Relaxed structures: Pmc21 AlGaN2(100) [wurtzite (11-20)] on P42/nmc ZrO2(100)

2 cells of AlGaN2(100) on 3 of ZrO2(100), with [001] along [001]; the film is strained by +2.2% and −0.8% in the plane and −0.2% along its normal. The learned potential PET-MAD placed the film on the substrate, for up to three pairs of terminations. DFT then relaxed up to 6 Å on each side of the interface, with the rest of the substrate held and the rest of the film rigid, and the same atoms of each slab alone.

The interface (24 Al, 24 Ga, 48 N, 66 O and 33 Zr atoms), relaxed in r2SCAN+rVV10:
195
Lattice="0 5.2012 0 -10.7875 0 0 0 0 50.4" pbc="T T F"
O -8.991 0.977 6.551
O -5.395 0.977 6.551
O -1.799 0.977 6.551
O -8.99 3.428 6.606
O -5.395 3.428 6.606
O -1.799 3.428 6.606
Zr -7.192 2.107 6.89
Zr -3.596 2.107 6.89
Zr 0 2.107 6.89
Zr -8.989 4.759 8.156
Zr -5.393 4.759 8.156
Zr -1.797 4.759 8.156
O -10.786 0.749 8.41
O -7.19 0.749 8.41
O -3.594 0.749 8.41
O -7.193 3.389 8.443
O -3.597 3.389 8.443
O -0.001 3.389 8.443
O -8.992 4.185 10.22
O -5.396 4.185 10.22
O -1.8 4.185 10.22
O -8.989 1.598 10.374
O -5.393 1.598 10.374
O -1.797 1.598 10.374
Zr -10.785 2.546 10.377
Zr -7.189 2.546 10.377
Zr -3.593 2.546 10.377
Zr -8.99 0 12.062
Zr -5.394 0 12.062
Zr -1.798 0 12.062
O -7.192 1.041 12.062
O -3.596 1.041 12.062
O 0 1.041 12.062
O -7.192 3.642 12.062
O -3.596 3.642 12.062
O 0 3.642 12.062
O -8.99 1.559 13.86
O -5.394 1.559 13.86
O -1.798 1.559 13.86
Zr -7.192 2.601 13.86
Zr -3.596 2.601 13.86
Zr 0 2.601 13.86
O -8.99 4.16 13.86
O -5.394 4.16 13.86
O -1.798 4.16 13.86
Zr -8.99 0 15.658
Zr -5.394 0 15.658
Zr -1.798 0 15.658
O -7.192 1.041 15.658
O -3.596 1.041 15.658
O 0 1.041 15.658
O -7.192 3.642 15.658
O -3.596 3.642 15.658
O 0 3.642 15.658
O -8.99 1.559 17.456
O -5.394 1.559 17.456
O -1.798 1.559 17.456
Zr -7.192 2.601 17.456
Zr -3.596 2.601 17.456
Zr 0 2.601 17.456
O -8.99 4.16 17.456
O -5.394 4.16 17.456
O -1.798 4.16 17.456
Zr -8.99 0 19.254
Zr -5.394 0 19.254
Zr -1.798 0 19.254
O -7.192 1.041 19.254
O -3.596 1.041 19.254
O 0 1.041 19.254
O -7.192 3.642 19.254
O -3.596 3.642 19.254
O 0 3.642 19.254
O -1.758 1.585 20.999
Zr -0.015 2.625 21.036
O -8.844 4.133 21.039
O -5.564 4.132 21.012
O -9.106 1.515 21.083
O -5.28 1.541 21.068
Zr -7.188 2.595 21.066
Zr -3.534 2.623 21.071
O -1.827 4.174 21.133
O -7.209 0.926 22.345
Zr -5.343 0.119 22.746
Zr -8.944 0.024 22.804
O -10.551 3.635 22.787
O -3.924 3.676 22.835
O -3.417 1.048 22.874
Zr -1.722 5.001 23.022
O -0.001 1.02 23.075
O -7.288 3.746 23.15
O -5.545 1.552 24.196
O -1.859 3.445 24.182
Zr -3.66 2.37 24.571
Zr -0.171 2.364 24.672
O -8.184 1.297 24.78
Zr -6.935 2.942 24.909
O -1.914 1.13 25.086
O -10.129 4.072 25.211
O -5.119 3.877 25.271
Al -8.315 0.772 26.525
N -9.978 1.686 26.647
N -7.898 4.109 26.594
N -4.208 1.69 26.651
Al -2.568 0.758 26.762
Al -9.66 3.524 26.834
N -2.654 4.153 26.78
Al -4.336 3.567 26.911
N -7.2 1.503 28.023
Ga -5.297 0.945 28.109
Ga -10.723 0.926 28.25
Ga -7.095 3.501 28.232
Ga -1.698 3.476 28.238
N -1.743 1.508 28.279
N -10.626 4.162 28.283
N -5.302 4.174 28.33
Al -7.992 0.914 29.73
Al -2.631 0.9 29.813
N -9.741 1.611 29.794
N -4.401 1.604 29.761
Al -9.782 3.519 29.832
Al -4.386 3.519 29.844
N -8.025 4.201 29.784
N -2.63 4.19 29.833
N -7.144 1.525 31.324
Ga -10.678 0.913 31.361
Ga -5.294 0.914 31.35
N -1.741 1.525 31.368
Ga -7.104 3.509 31.361
Ga -1.706 3.503 31.375
N -10.65 4.136 31.378
N -5.268 4.136 31.385
Al -7.999 0.91 32.93
Al -2.605 0.91 32.93
N -9.753 1.609 32.93
N -4.36 1.609 32.93
Al -9.79 3.521 32.929
Al -4.396 3.521 32.929
N -8.026 4.196 32.929
N -2.632 4.196 32.929
Ga -10.684 0.92 34.498
Ga -5.29 0.92 34.498
N -7.139 1.524 34.498
N -1.745 1.524 34.498
Ga -7.106 3.509 34.497
Ga -1.713 3.509 34.497
N -10.656 4.14 34.497
N -5.262 4.14 34.497
Al -7.999 0.91 36.066
Al -2.605 0.91 36.066
N -9.753 1.609 36.066
N -4.36 1.609 36.066
Al -9.79 3.521 36.065
Al -4.396 3.521 36.065
N -8.026 4.196 36.065
N -2.632 4.196 36.065
Ga -10.684 0.92 37.634
Ga -5.29 0.92 37.634
N -7.139 1.524 37.634
N -1.745 1.524 37.634
Ga -7.106 3.509 37.633
Ga -1.713 3.509 37.633
N -10.656 4.14 37.633
N -5.262 4.14 37.633
Al -8.003 0.912 39.197
Al -2.61 0.912 39.197
N -9.759 1.605 39.2
N -4.365 1.605 39.2
Al -9.789 3.517 39.195
Al -4.396 3.517 39.195
N -8.033 4.202 39.197
N -2.64 4.202 39.197
Ga -10.694 0.912 40.743
Ga -5.3 0.912 40.743
Ga -7.101 3.512 40.743
Ga -1.708 3.512 40.743
N -7.15 1.527 40.767
N -1.756 1.527 40.767
N -10.645 4.129 40.767
N -5.251 4.129 40.767
N -9.765 1.611 42.343
N -4.371 1.611 42.343
N -8.029 4.211 42.343
N -2.635 4.211 42.343
Al -8.024 0.92 42.366
Al -2.631 0.92 42.366
Al -9.769 3.52 42.366
Al -4.375 3.52 42.366
Ga -5.471 0.788 43.683
Ga -0.077 0.788 43.683
Ga -6.93 3.388 43.685
Ga -1.536 3.388 43.685
N -7.136 1.573 43.858
N -1.742 1.573 43.858
N -10.66 4.175 43.858
N -5.266 4.175 43.858

The strained slab of Pmc21 AlGaN2(100) [wurtzite (11-20)] alone (24 Al, 24 Ga and 48 N atoms), relaxed in r2SCAN+rVV10:
96
Lattice="0 5.2012 0 -10.7875 0 0 0 0 30.24" pbc="T T F"
N -9.752 1.644 6.519
N -4.358 1.645 6.519
N -8.029 4.245 6.518
N -2.635 4.245 6.518
Al -8.175 0.812 6.726
Al -2.782 0.812 6.726
Al -9.605 3.413 6.726
Al -4.212 3.413 6.726
Ga -10.693 0.926 8.028
Ga -5.299 0.926 8.028
Ga -7.088 3.527 8.027
Ga -1.694 3.527 8.027
N -7.129 1.544 8.08
N -1.735 1.544 8.08
N -10.652 4.145 8.08
N -5.258 4.145 8.08
N -9.761 1.606 9.645
N -4.367 1.606 9.645
N -8.019 4.205 9.644
N -2.625 4.206 9.644
Al -7.999 0.92 9.666
Al -2.605 0.92 9.667
Al -9.781 3.522 9.666
Al -4.387 3.521 9.666
Ga -10.677 0.92 11.213
Ga -5.284 0.92 11.213
N -7.129 1.536 11.22
N -1.736 1.536 11.22
Ga -7.102 3.516 11.211
Ga -1.709 3.516 11.21
N -10.652 4.14 11.219
N -5.258 4.14 11.219
Al -7.997 0.916 12.782
Al -2.603 0.916 12.782
N -9.751 1.615 12.783
N -4.358 1.615 12.783
Al -9.788 3.527 12.782
Al -4.394 3.527 12.782
N -8.024 4.201 12.782
N -2.63 4.201 12.782
Ga -7.104 3.514 14.35
Ga -1.71 3.514 14.35
N -10.654 4.146 14.35
N -5.26 4.146 14.35
Ga -10.682 0.925 14.351
Ga -5.288 0.925 14.351
N -7.137 1.53 14.351
N -1.743 1.53 14.351
Al -7.997 0.916 15.919
Al -2.603 0.916 15.919
N -9.751 1.615 15.919
N -4.358 1.615 15.919
Al -9.788 3.527 15.918
Al -4.394 3.527 15.918
N -8.024 4.201 15.918
N -2.63 4.201 15.918
Ga -10.682 0.925 17.487
Ga -5.288 0.925 17.487
N -7.137 1.53 17.487
N -1.743 1.53 17.487
Ga -7.104 3.514 17.486
Ga -1.71 3.514 17.486
N -10.654 4.146 17.486
N -5.26 4.146 17.486
Al -9.787 3.522 19.048
Al -4.394 3.522 19.048
N -8.031 4.207 19.05
N -2.638 4.207 19.05
Al -8.001 0.917 19.05
Al -2.608 0.917 19.05
N -9.757 1.61 19.052
N -4.363 1.61 19.052
Ga -10.692 0.917 20.596
Ga -5.298 0.917 20.596
N -7.148 1.532 20.62
N -1.754 1.532 20.62
Ga -7.099 3.517 20.596
Ga -1.706 3.517 20.596
N -10.643 4.134 20.619
N -5.249 4.134 20.619
Al -8.023 0.925 22.218
Al -2.629 0.925 22.218
N -9.763 1.617 22.196
N -4.369 1.617 22.196
Al -9.767 3.525 22.218
Al -4.373 3.525 22.218
N -8.027 4.217 22.196
N -2.633 4.217 22.196
Ga -5.469 0.793 23.536
Ga -0.075 0.793 23.536
Ga -6.928 3.393 23.538
Ga -1.534 3.393 23.538
N -7.134 1.578 23.711
N -1.74 1.578 23.711
N -10.658 4.18 23.711
N -5.264 4.18 23.711

The interface (24 Al, 24 Ga, 48 N, 66 O and 33 Zr atoms), relaxed in r2SCAN+rVV10:
195
Lattice="0 5.2012 0 -10.7875 0 0 0 0 51.2" pbc="T T F"
O -8.991 0.977 6.869
O -5.395 0.977 6.869
O -1.799 0.977 6.869
O -8.99 3.428 6.924
O -5.395 3.428 6.924
O -1.799 3.428 6.924
Zr -7.192 2.107 7.208
Zr -3.596 2.107 7.208
Zr 0 2.107 7.208
Zr -8.989 4.759 8.474
Zr -5.393 4.759 8.474
Zr -1.797 4.759 8.474
O -10.786 0.749 8.728
O -7.19 0.749 8.728
O -3.594 0.749 8.728
O -7.193 3.389 8.761
O -3.597 3.389 8.761
O -0.001 3.389 8.761
O -8.992 4.185 10.538
O -5.396 4.185 10.538
O -1.8 4.185 10.538
O -8.989 1.598 10.692
O -5.393 1.598 10.692
O -1.797 1.598 10.692
Zr -10.785 2.546 10.695
Zr -7.189 2.546 10.695
Zr -3.593 2.546 10.695
Zr -8.99 0 12.38
Zr -5.394 0 12.38
Zr -1.798 0 12.38
O -7.192 1.041 12.38
O -3.596 1.041 12.38
O 0 1.041 12.38
O -7.192 3.642 12.38
O -3.596 3.642 12.38
O 0 3.642 12.38
O -8.99 1.559 14.178
O -5.394 1.559 14.178
O -1.798 1.559 14.178
Zr -7.192 2.601 14.178
Zr -3.596 2.601 14.178
Zr 0 2.601 14.178
O -8.99 4.16 14.178
O -5.394 4.16 14.178
O -1.798 4.16 14.178
Zr -8.99 0 15.976
Zr -5.394 0 15.976
Zr -1.798 0 15.976
O -7.192 1.041 15.976
O -3.596 1.041 15.976
O 0 1.041 15.976
O -7.192 3.642 15.976
O -3.596 3.642 15.976
O 0 3.642 15.976
O -8.99 1.559 17.774
O -5.394 1.559 17.774
O -1.798 1.559 17.774
Zr -7.192 2.601 17.774
Zr -3.596 2.601 17.774
Zr 0 2.601 17.774
O -8.99 4.16 17.774
O -5.394 4.16 17.774
O -1.798 4.16 17.774
Zr -8.99 0 19.572
Zr -5.394 0 19.572
Zr -1.798 0 19.572
O -7.192 1.041 19.572
O -3.596 1.041 19.572
O 0 1.041 19.572
O -7.192 3.642 19.572
O -3.596 3.642 19.572
O 0 3.642 19.572
O -8.994 1.572 21.311
Zr -7.228 2.594 21.337
O -1.91 4.118 21.322
O -5.497 1.546 21.381
O -1.673 1.518 21.419
Zr -10.75 2.633 21.373
Zr -3.623 2.607 21.386
O -9.03 4.164 21.437
O -5.226 4.163 21.374
O -3.6 0.962 22.7
Zr -1.769 0.088 23.068
O -6.989 3.63 23.072
Zr -5.382 0.053 23.206
O -0.291 3.636 23.175
O -10.633 1.034 23.336
O -7.275 1.034 23.29
Zr -8.955 4.994 23.319
O -3.547 3.817 23.416
O -8.99 3.508 24.561
O -2.001 1.434 24.685
O -5.079 1.641 24.664
Zr -7.152 2.401 24.874
Zr -0.009 2.389 24.964
Zr -3.381 2.804 25.084
O -6.1 4.126 25.269
O -8.882 1.238 25.488
O -1.46 3.803 25.549
N -0.523 1.151 27.071
N -4.069 3.591 27.108
Ga -0.551 4.445 27.131
Ga -5.89 4.458 27.08
N -6.13 1.149 27.183
N -9.631 3.582 27.208
Ga -9.498 1.682 27.298
Ga -4.466 1.802 27.561
Al -1.422 1.749 28.595
N -6.877 3.636 28.613
Al -8.678 4.263 28.631
N -3.205 1.002 28.686
Al -6.924 1.724 28.745
N -1.497 3.65 28.672
Al -3.221 4.292 28.655
N -8.603 0.96 28.784
N -0.619 1.105 30.228
N -4.116 3.698 30.237
Ga -5.974 4.324 30.223
Ga -0.558 4.319 30.232
N -5.977 1.109 30.275
Ga -9.567 1.716 30.291
Ga -4.132 1.72 30.317
N -9.498 3.685 30.271
N -8.609 1.021 31.834
N -3.204 1.017 31.834
Al -6.859 1.72 31.831
Al -1.448 1.718 31.808
N -6.877 3.632 31.808
N -1.486 3.629 31.814
Al -8.641 4.312 31.818
Al -3.242 4.306 31.814
N -5.988 1.108 33.387
N -0.594 1.108 33.387
Ga -9.533 1.713 33.387
Ga -4.139 1.713 33.387
N -9.505 3.693 33.386
N -4.111 3.693 33.386
Ga -5.955 4.325 33.386
Ga -0.562 4.325 33.386
N -8.602 1.023 34.955
N -3.209 1.023 34.955
Al -6.848 1.722 34.955
Al -1.454 1.722 34.955
N -6.875 3.638 34.954
N -1.481 3.638 34.954
Al -8.639 4.312 34.954
Al -3.245 4.312 34.954
N -5.988 1.108 36.523
N -0.594 1.108 36.523
Ga -9.533 1.713 36.523
Ga -4.139 1.713 36.523
N -9.505 3.693 36.522
N -4.111 3.693 36.522
Ga -5.955 4.325 36.523
Ga -0.562 4.325 36.523
N -8.602 1.023 38.091
N -3.209 1.023 38.091
Al -6.848 1.722 38.091
Al -1.454 1.722 38.091
N -6.875 3.638 38.09
N -1.481 3.638 38.09
Al -8.639 4.312 38.091
Al -3.245 4.312 38.091
N -5.982 1.101 39.653
N -0.589 1.101 39.653
Ga -9.532 1.716 39.656
Ga -4.138 1.716 39.656
N -9.502 3.697 39.654
N -4.108 3.697 39.654
Ga -5.951 4.321 39.657
Ga -0.557 4.321 39.657
N -8.612 1.035 41.225
N -3.218 1.035 41.225
Al -6.85 1.72 41.201
Al -1.456 1.72 41.201
N -6.87 3.636 41.226
N -1.476 3.636 41.226
Al -8.631 4.321 41.201
Al -3.237 4.321 41.201
N -5.977 1.093 42.79
N -0.583 1.093 42.79
Ga -9.545 1.712 42.84
Ga -4.151 1.712 42.84
N -9.506 3.692 42.79
N -4.112 3.692 42.79
Ga -5.939 4.313 42.842
Ga -0.545 4.313 42.842
Al -7.027 1.823 44.133
Al -1.633 1.823 44.133
Al -8.456 4.423 44.134
Al -3.062 4.423 44.134
N -8.6 0.989 44.341
N -3.206 0.989 44.341
N -6.882 3.589 44.344
N -1.488 3.589 44.344

The strained slab of Pmc21 AlGaN2(100) [wurtzite (11-20)] alone (24 Al, 24 Ga and 48 N atoms), relaxed in r2SCAN+rVV10:
96
Lattice="0 5.2012 0 -10.7875 0 0 0 0 30.24" pbc="T T F"
N -5.971 1.056 6.528
N -0.578 1.056 6.528
N -9.513 3.657 6.528
N -4.119 3.657 6.528
Ga -9.699 1.839 6.69
Ga -4.305 1.839 6.69
Ga -5.786 4.439 6.69
Ga -0.392 4.439 6.69
N -8.604 1.016 8.043
N -3.21 1.016 8.043
Al -6.864 1.709 8.017
Al -1.47 1.709 8.017
N -6.881 3.616 8.043
N -1.487 3.617 8.043
Al -8.621 4.31 8.017
Al -3.228 4.31 8.017
N -5.993 1.106 9.625
N -0.599 1.105 9.624
Ga -9.538 1.723 9.635
Ga -4.144 1.724 9.635
N -9.493 3.705 9.624
N -4.099 3.705 9.624
Ga -5.948 4.325 9.634
Ga -0.554 4.325 9.635
N -8.605 1.028 11.189
N -3.212 1.028 11.189
Al -6.849 1.721 11.185
Al -1.455 1.721 11.185
N -6.879 3.632 11.19
N -1.485 3.632 11.19
Al -8.637 4.317 11.186
Al -3.243 4.317 11.186
N -5.985 1.113 12.754
N -0.591 1.113 12.754
Ga -9.531 1.718 12.754
Ga -4.137 1.718 12.754
N -9.502 3.699 12.753
N -4.109 3.699 12.753
Ga -5.953 4.33 12.754
Ga -0.559 4.33 12.754
N -8.6 1.028 14.322
N -3.206 1.028 14.322
Al -6.846 1.727 14.322
Al -1.452 1.727 14.322
N -6.872 3.643 14.321
N -1.479 3.643 14.321
Al -8.636 4.317 14.322
Al -3.242 4.317 14.322
N -5.985 1.113 15.891
N -0.591 1.113 15.891
Ga -9.531 1.718 15.891
Ga -4.137 1.718 15.891
N -9.502 3.699 15.89
N -4.109 3.699 15.89
Ga -5.953 4.33 15.89
Ga -0.559 4.33 15.89
N -8.6 1.028 17.459
N -3.206 1.028 17.459
Al -6.846 1.727 17.459
Al -1.452 1.727 17.459
N -6.872 3.643 17.458
N -1.479 3.643 17.458
Al -8.636 4.317 17.458
Al -3.242 4.317 17.458
N -5.98 1.106 19.02
N -0.586 1.106 19.02
Ga -9.529 1.721 19.023
Ga -4.136 1.721 19.023
N -9.499 3.702 19.022
N -4.105 3.702 19.022
Ga -5.948 4.327 19.024
Ga -0.555 4.327 19.024
N -8.61 1.04 20.592
N -3.216 1.04 20.592
Al -6.847 1.726 20.568
Al -1.453 1.726 20.568
N -6.867 3.641 20.593
N -1.474 3.641 20.593
Al -8.629 4.326 20.568
Al -3.235 4.326 20.568
N -5.974 1.098 22.158
N -0.58 1.098 22.158
Ga -9.542 1.717 22.207
Ga -4.148 1.717 22.207
N -9.504 3.697 22.158
N -4.11 3.697 22.158
Ga -5.936 4.318 22.209
Ga -0.543 4.318 22.209
Al -7.024 1.829 23.5
Al -1.631 1.829 23.5
Al -8.453 4.428 23.501
Al -3.059 4.428 23.501
N -8.597 0.994 23.709
N -3.204 0.994 23.709
N -6.879 3.594 23.711
N -1.485 3.594 23.711
